Relaxed crystal structures

Ba8RuTa15O48 (P312), relaxed in r2SCAN:
{"group": "P312", "cell": {"a": 10.685, "c": 11.368}, "sites": [["Ru", "1c", "1/3", "2/3", 0], ["Ta", "1e", "2/3", "1/3", 0], ["Ta", "1d", "1/3", "2/3", 0.5], ["Ta", "1f", "2/3", "1/3", 0.5], ["Ta", "3j", 0.1684, 0.8316, 0], ["Ta", "3j", 0.834, 0.166, 0], ["Ta", "3k", 0.1669, 0.8331, 0.5], ["Ta", "3k", 0.8336, 0.1664, 0.5], ["Ba", "2g", 0, 0, 0.2492], ["Ba", "6l", 0.5013, 0.0031, 0.2499], ["O", "6l", 0.1996, -0.0012, 0.9006], ["O", "6l", 0.699, -0.0012, 0.9005], ["O", "6l", 0.1915, 0.5042, 0.9061], ["O", "6l", 0.7001, 0.5005, 0.901], ["O", "6l", 0.1972, 0, 0.4015], ["O", "6l", 0.697, -0.0002, 0.4016], ["O", "6l", 0.1966, 0.5001, 0.4017], ["O", "6l", 0.6986, 0.5001, 0.4012]]}

Ba7LaTa15TcO48 (P3), relaxed in r2SCAN:
{"group": "P3", "cell": {"a": 10.697, "c": 11.175}, "sites": [["Tc", "1b", "1/3", "2/3", 0.0062], ["Ta", "1c", "2/3", "1/3", 0.0019], ["Ta", "1b", "1/3", "2/3", 0.4981], ["Ta", "1c", "2/3", "1/3", 0.498], ["Ta", "3d", 0.1722, 0.832, 0.0041], ["Ta", "3d", 0.8361, 0.1656, 0.0031], ["Ta", "3d", 0.1663, 0.8329, 0.4949], ["Ta", "3d", 0.8323, 0.1645, 0.4957], ["La", "1a", 0, 0, 0.2413], ["Ba", "1a", 0, 0, 0.7535], ["Ba", "3d", 0.501, 0.0047, 0.2476], ["Ba", "3d", 0.5013, 0.0027, 0.7527], ["O", "3d", 0.2027, 0.001, 0.8999], ["O", "3d", 0.6964, -0.0022, 0.9078], ["O", "3d", 0.1842, 0.4993, 0.9095], ["O", "3d", 0.6998, 0.5007, 0.9023], ["O", "3d", 0.1847, 0.0005, 0.396], ["O", "3d", 0.6993, -0.001, 0.3942], ["O", "3d", 0.1967, 0.4992, 0.3973], ["O", "3d", 0.7023, 0.5014, 0.3963], ["O", "3d", -0.0006, 0.8181, 0.1032], ["O", "3d", 0.0003, 0.2977, 0.1065], ["O", "3d", 0.5045, 0.8122, 0.1028], ["O", "3d", 0.4981, 0.297, 0.1033], ["O", "3d", 0.0006, 0.7991, 0.5982], ["O", "3d", -0.0004, 0.3041, 0.5909], ["O", "3d", 0.5003, 0.8046, 0.5956], ["O", "3d", 0.4997, 0.3032, 0.5962]]}

Ba7Ta16TcO48 (Cm), relaxed in r2SCAN:
{"group": "Cm", "cell": {"a": 10.724, "b": 18.504, "c": 11.273, "beta": 90.14}, "sites": [["Ba", "2a", 0, 0, 0], ["Ba", "2a", 0.0004, 0, 0.5035], ["Ba", "2a", 0.4982, 0, 0.0014], ["Ba", "4b", 0.2485, 0.2479, 0.0025], ["Ba", "4b", 0.2511, 0.2492, 0.5054], ["Ta", "4b", 0.0005, 0.1682, 0.2548], ["Ta", "4b", 0.0011, 0.1668, 0.7543], ["Ta", "4b", 0.248, 0.0823, 0.2567], ["Ta", "4b", 0.2495, 0.4151, 0.7514], ["Ta", "4b", 0.2512, 0.0832, 0.7492], ["Ta", "4b", 0.2516, 0.416, 0.2493], ["Ta", "4b", 0.4959, 0.1649, 0.2586], ["Ta", "4b", 0.4978, 0.1658, 0.7501], ["Tc", "2a", 0.5863, 0, 0.483], ["O", "2a", 0.1888, 0, 0.6566], ["O", "2a", 0.1923, 0, 0.1559], ["O", "2a", 0.2992, 0, 0.354], ["O", "2a", 0.3048, 0, 0.8488], ["O", "2a", 0.6937, 0, 0.6465], ["O", "2a", 0.7056, 0, 0.149], ["O", "2a", 0.7919, 0, 0.357], ["O", "2a", 0.8003, 0, 0.846], ["O", "4b", 0.0509, 0.2504, 0.8521], ["O", "4b", 0.0517, 0.2514, 0.3552], ["O", "4b", 0.0944, 0.4072, 0.3535], ["O", "4b", 0.0975, 0.1, 0.3549], ["O", "4b", 0.0985, 0.4013, 0.8503], ["O", "4b", 0.1003, 0.0999, 0.8525], ["O", "4b", 0.1491, 0.1517, 0.1562], ["O", "4b", 0.1498, 0.1516, 0.6532], ["O", "4b", 0.1498, 0.3488, 0.159], ["O", "4b", 0.151, 0.3485, 0.6521], ["O", "4b", 0.3449, 0.1532, 0.3528], ["O", "4b", 0.3468, 0.3484, 0.8513], ["O", "4b", 0.3474, 0.3494, 0.3517], ["O", "4b", 0.349, 0.1511, 0.8517], ["O", "4b", 0.3992, 0.0974, 0.1575], ["O", "4b", 0.3991, 0.0996, 0.6517], ["O", "4b", 0.4007, 0.401, 0.6538], ["O", "4b", 0.4027, 0.4013, 0.1545], ["O", "4b", 0.4458, 0.2482, 0.1574], ["O", "4b", 0.4484, 0.2502, 0.6531]]}

Ba7ThTa15MoO48 (P3), relaxed in r2SCAN:
{"group": "P3", "cell": {"a": 10.714, "c": 11.066}, "sites": [["Mo", "1b", "1/3", "2/3", 0.0099], ["Ta", "1c", "2/3", "1/3", 0.0081], ["Ta", "1b", "1/3", "2/3", 0.505], ["Ta", "1c", "2/3", "1/3", 0.4875], ["Ta", "3d", 0.1873, 0.8425, 0.0037], ["Ta", "3d", 0.8277, 0.1567, 0.0033], ["Ta", "3d", 0.1613, 0.8281, 0.4947], ["Ta", "3d", 0.8357, 0.1683, 0.4904], ["Th", "1a", 0, 0, 0.2337], ["Ba", "1a", 0, 0, 0.7537], ["Ba", "3d", 0.4895, -0.0149, 0.2457], ["Ba", "3d", 0.5121, 0.0195, 0.7535], ["O", "3d", 0.205, 0.011, 0.9002], ["O", "3d", 0.6884, -0.0154, 0.913], ["O", "3d", 0.1639, 0.4959, 0.912], ["O", "3d", 0.7144, 0.5028, 0.9], ["O", "3d", 0.1776, -0.0036, 0.3915], ["O", "3d", 0.7027, 0.0033, 0.3899], ["O", "3d", 0.2051, 0.4995, 0.3978], ["O", "3d", 0.6962, 0.5018, 0.3904], ["O", "3d", 0.0037, 0.8316, 0.1069], ["O", "3d", -0.0133, 0.2908, 0.1084], ["O", "3d", 0.5157, 0.8001, 0.1162], ["O", "3d", 0.5002, 0.3101, 0.1028], ["O", "3d", -0.0044, 0.7944, 0.5976], ["O", "3d", 0.0037, 0.3058, 0.5869], ["O", "3d", 0.5009, 0.811, 0.5974], ["O", "3d", 0.4999, 0.2972, 0.5913]]}

Ba7LaTa15TcO48 (P3), relaxed in PBE0:
{"group": "P3", "cell": {"a": 10.684, "c": 11.209}, "sites": [["Tc", "1b", "1/3", "2/3", 0.0053], ["Ta", "1c", "2/3", "1/3", 0.0026], ["Ta", "1b", "1/3", "2/3", 0.4979], ["Ta", "1c", "2/3", "1/3", 0.4983], ["Ta", "3d", 0.172, 0.8317, 0.004], ["Ta", "3d", 0.8362, 0.1659, 0.0034], ["Ta", "3d", 0.166, 0.8327, 0.495], ["Ta", "3d", 0.8326, 0.165, 0.4955], ["La", "1a", 0, 0, 0.2405], ["Ba", "1a", 0, 0, 0.7535], ["Ba", "3d", 0.5005, 0.003, 0.2476], ["Ba", "3d", 0.5008, 0.0018, 0.753], ["O", "3d", 0.2016, 0.0009, 0.9013], ["O", "3d", 0.6965, -0.0016, 0.9087], ["O", "3d", 0.1848, 0.4992, 0.9095], ["O", "3d", 0.6983, 0.5006, 0.904], ["O", "3d", 0.1848, 0.0002, 0.3964], ["O", "3d", 0.6989, -0.0005, 0.3952], ["O", "3d", 0.1968, 0.4992, 0.398], ["O", "3d", 0.7004, 0.5011, 0.3977], ["O", "3d", -0.0007, 0.818, 0.103], ["O", "3d", 0.0007, 0.299, 0.1055], ["O", "3d", 0.5037, 0.8123, 0.1012], ["O", "3d", 0.4981, 0.2984, 0.1025], ["O", "3d", 0.0003, 0.7999, 0.5971], ["O", "3d", -0.0001, 0.3043, 0.5904], ["O", "3d", 0.5004, 0.8051, 0.5947], ["O", "3d", 0.4995, 0.3036, 0.5954]]}

Ba8RuTa15O48 (P312), relaxed in PBE0:
{"group": "P312", "cell": {"a": 10.671, "c": 11.406}, "sites": [["Ru", "1c", "1/3", "2/3", 0], ["Ta", "1e", "2/3", "1/3", 0], ["Ta", "1d", "1/3", "2/3", 0.5], ["Ta", "1f", "2/3", "1/3", 0.5], ["Ta", "3j", 0.1685, 0.8315, 0], ["Ta", "3j", 0.834, 0.166, 0], ["Ta", "3k", 0.1668, 0.8332, 0.5], ["Ta", "3k", 0.8335, 0.1665, 0.5], ["Ba", "2g", 0, 0, 0.2494], ["Ba", "6l", 0.5009, 0.0023, 0.2497], ["O", "6l", 0.199, -0.0014, 0.9017], ["O", "6l", 0.6982, -0.0012, 0.9015], ["O", "6l", 0.1923, 0.505, 0.907], ["O", "6l", 0.6991, 0.5005, 0.9021], ["O", "6l", 0.1966, 0, 0.4025], ["O", "6l", 0.6966, -0.0002, 0.4026], ["O", "6l", 0.1964, 0.5, 0.4026], ["O", "6l", 0.6976, 0.5001, 0.4022]]}

Ba8Ta15TcO47F (P1), relaxed in r2SCAN:
{"group": "P1", "cell": {"a": 10.717, "b": 10.713, "c": 11.361, "alpha": 90.13, "beta": 90, "gamma": 120.14}, "sites": [["Tc", "1a", 0.34, 0.6738, 0.0024], ["Ta", "1a", 0.6692, 0.3357, 0.0047], ["Ta", "1a", 0.1706, 0.8297, 0.0007], ["Ta", "1a", 0.1681, 0.3236, 0.0173], ["Ta", "1a", 0.6659, 0.8318, -0.0032], ["Ta", "1a", 0.8349, 0.1664, -0.0014], ["Ta", "1a", 0.837, 0.6703, -0.0027], ["Ta", "1a", 0.3357, 0.1629, -0.0079], ["Ta", "1a", 0.3298, 0.6655, 0.4988], ["Ta", "1a", 0.6658, 0.3316, 0.5004], ["Ta", "1a", 0.1651, 0.8334, 0.5018], ["Ta", "1a", 0.167, 0.3333, 0.5014], ["Ta", "1a", 0.6627, 0.8317, 0.5018], ["Ta", "1a", 0.8336, 0.1657, 0.4987], ["Ta", "1a", 0.8312, 0.6666, 0.4996], ["Ta", "1a", 0.3323, 0.1665, 0.498], ["Ba", "1a", -0.01, -0.0108, 0.2509], ["Ba", "1a", 0.5011, 0.0019, 0.2493], ["Ba", "1a", -0.0029, 0.5016, 0.2508], ["Ba", "1a", 0.5068, 0.5033, 0.249], ["Ba", "1a", 0.0007, 0.0046, 0.7509], ["Ba", "1a", 0.502, 0.0009, 0.7495], ["Ba", "1a", 0.9878, 0.4963, 0.7477], ["Ba", "1a", 0.5021, 0.4969, 0.7511], ["F", "1a", 0.1808, 0.4956, 0.9029], ["O", "1a", 0.5027, 0.6899, 0.9038], ["O", "1a", 0.3132, 0.8119, 0.9043], ["O", "1a", 0.1987, -0.0012, 0.8983], ["O", "1a", 0.0049, 0.2026, 0.9058], ["O", "1a", 0.8057, 0.8037, 0.8994], ["O", "1a", 0.7036, 0.0013, 0.8979], ["O", "1a", 0.0024, 0.6978, 0.9001], ["O", "1a", 0.2995, 0.3007, 0.905], ["O", "1a", 0.7019, 0.5001, 0.901], ["O", "1a", 0.502, 0.1984, 0.8996], ["O", "1a", 0.8023, 0.3019, 0.9028], ["O", "1a", 0.0018, 0.8028, 0.0975], ["O", "1a", 0.8007, 0.0007, 0.0981], ["O", "1a", 0.1948, 0.1889, 0.1031], ["O", "1a", 0.0009, 0.3012, 0.1044], ["O", "1a", 0.3046, 0.0001, 0.0959], ["O", "1a", 0.7017, 0.7021, 0.0975], ["O", "1a", 0.5025, 0.8132, 0.0941], ["O", "1a", 0.311, 0.4978, 0.0906], ["O", "1a", 0.1885, 0.6882, 0.0952], ["O", "1a", 0.4998, 0.3014, 0.097], ["O", "1a", 0.8018, 0.5026, 0.1003], ["O", "1a", 0.7008, 0.2004, 0.0999], ["O", "1a", 0.1953, -0.0001, 0.4018], ["O", "1a", 0, 0.1948, 0.4027], ["O", "1a", 0.7958, 0.7977, 0.4009], ["O", "1a", 0.6965, -0.0017, 0.4016], ["O", "1a", -0.0024, 0.6994, 0.4012], ["O", "1a", 0.3047, 0.3053, 0.4025], ["O", "1a", 0.1941, 0.4982, 0.4021], ["O", "1a", 0.4964, 0.6963, 0.4014], ["O", "1a", 0.2997, 0.8021, 0.4018], ["O", "1a", 0.6985, 0.4982, 0.4008], ["O", "1a", 0.4994, 0.197, 0.4009], ["O", "1a", 0.8013, 0.3001, 0.4012], ["O", "1a", -0.0025, 0.8027, 0.5988], ["O", "1a", 0.8002, -0.001, 0.5988], ["O", "1a", 0.1983, 0.1979, 0.5986], ["O", "1a", 0, 0.3014, 0.5991], ["O", "1a", 0.3019, -0.0001, 0.598], ["O", "1a", 0.6944, 0.6964, 0.5986], ["O", "1a", 0.4969, 0.8025, 0.598], ["O", "1a", 0.3021, 0.5006, 0.5988], ["O", "1a", 0.1928, 0.6949, 0.5978], ["O", "1a", 0.4997, 0.3001, 0.5985], ["O", "1a", 0.7989, 0.5002, 0.5991], ["O", "1a", 0.7003, 0.1998, 0.5993]]}

Ba8Ta14WTcO48 (P312), relaxed in r2SCAN:
{"group": "P312", "cell": {"a": 10.686, "c": 11.378}, "sites": [["Tc", "1c", "1/3", "2/3", 0], ["W", "1e", "2/3", "1/3", 0], ["Ta", "1d", "1/3", "2/3", 0.5], ["Ta", "1f", "2/3", "1/3", 0.5], ["Ta", "3j", 0.1709, 0.8291, 0], ["Ta", "3j", 0.8365, 0.1635, 0], ["Ta", "3k", 0.1667, 0.8333, 0.5], ["Ta", "3k", 0.8334, 0.1666, 0.5], ["Ba", "2g", 0, 0, 0.2495], ["Ba", "6l", 0.4997, 0.0007, 0.2502], ["O", "6l", 0.1993, 0.0023, 0.901], ["O", "6l", 0.6977, -0.0009, 0.9012], ["O", "6l", 0.1863, 0.4983, 0.9042], ["O", "6l", 0.6979, 0.4941, 0.9032], ["O", "6l", 0.1974, 0, 0.4016], ["O", "6l", 0.6972, -0.0001, 0.4017], ["O", "6l", 0.197, 0.5, 0.4017], ["O", "6l", 0.6984, 0.5001, 0.4013]]}

Ba8Ta14WTcO48 (C2), relaxed in r2SCAN:
{"group": "C2", "cell": {"a": 10.68, "b": 18.528, "c": 11.365, "beta": 90.07}, "sites": [["Tc", "2a", 0, 0.6661, 0], ["W", "2a", 0, 0.8315, 0], ["Ta", "2a", 0, 0.3319, 0], ["Ta", "2a", 0, 0.1643, 0], ["Ta", "4c", 0.2541, 0.0852, -0.0004], ["Ta", "4c", 0.2499, 0.9183, -0.0005], ["Ta", "2b", 0, 0.6664, 0.5], ["Ta", "2b", 0, 0.8326, 0.5], ["Ta", "2b", 0, 0.3338, 0.5], ["Ta", "2b", 0, 0.1667, 0.5], ["Ta", "4c", 0.2502, 0.0833, 0.5004], ["Ta", "4c", 0.249, 0.9167, 0.5003], ["Ba", "4c", 0.0018, 0.0006, 0.2494], ["Ba", "4c", 0.2532, 0.7506, 0.2497], ["Ba", "4c", 0.2457, 0.2499, 0.2503], ["Ba", "4c", 0.4983, -0.0015, 0.2496], ["O", "4c", 0.0956, 0.9, 0.9033], ["O", "4c", 0.0982, 0.0981, 0.9015], ["O", "4c", 0.8009, -0.0005, 0.9012], ["O", "4c", 0.3479, 0.6499, 0.9008], ["O", "4c", 0.3562, 0.349, 0.9019], ["O", "4c", 0.3006, -0.0004, 0.9001], ["O", "4c", 0.3425, 0.1561, 0.9046], ["O", "4c", 0.5939, 0.0942, 0.9048], ["O", "4c", 0.5611, 0.2546, 0.908], ["O", "4c", 0.6025, 0.8987, 0.9003], ["O", "4c", 0.3492, 0.8497, 0.9011], ["O", "4c", 0.5493, 0.7492, 0.9006], ["O", "4c", 0.0982, 0.9009, 0.4016], ["O", "4c", 0.0986, 0.0992, 0.4014], ["O", "4c", 0.8039, -0.0001, 0.4017], ["O", "4c", 0.3483, 0.6514, 0.4015], ["O", "4c", 0.3485, 0.348, 0.4016], ["O", "4c", 0.3015, 0.0001, 0.4016], ["O", "4c", 0.3482, 0.1514, 0.4017], ["O", "4c", 0.5981, 0.0978, 0.4019], ["O", "4c", 0.5535, 0.2495, 0.4017], ["O", "4c", 0.5995, 0.9009, 0.4011], ["O", "4c", 0.3491, 0.8497, 0.4011], ["O", "4c", 0.5509, 0.7503, 0.4011]]}
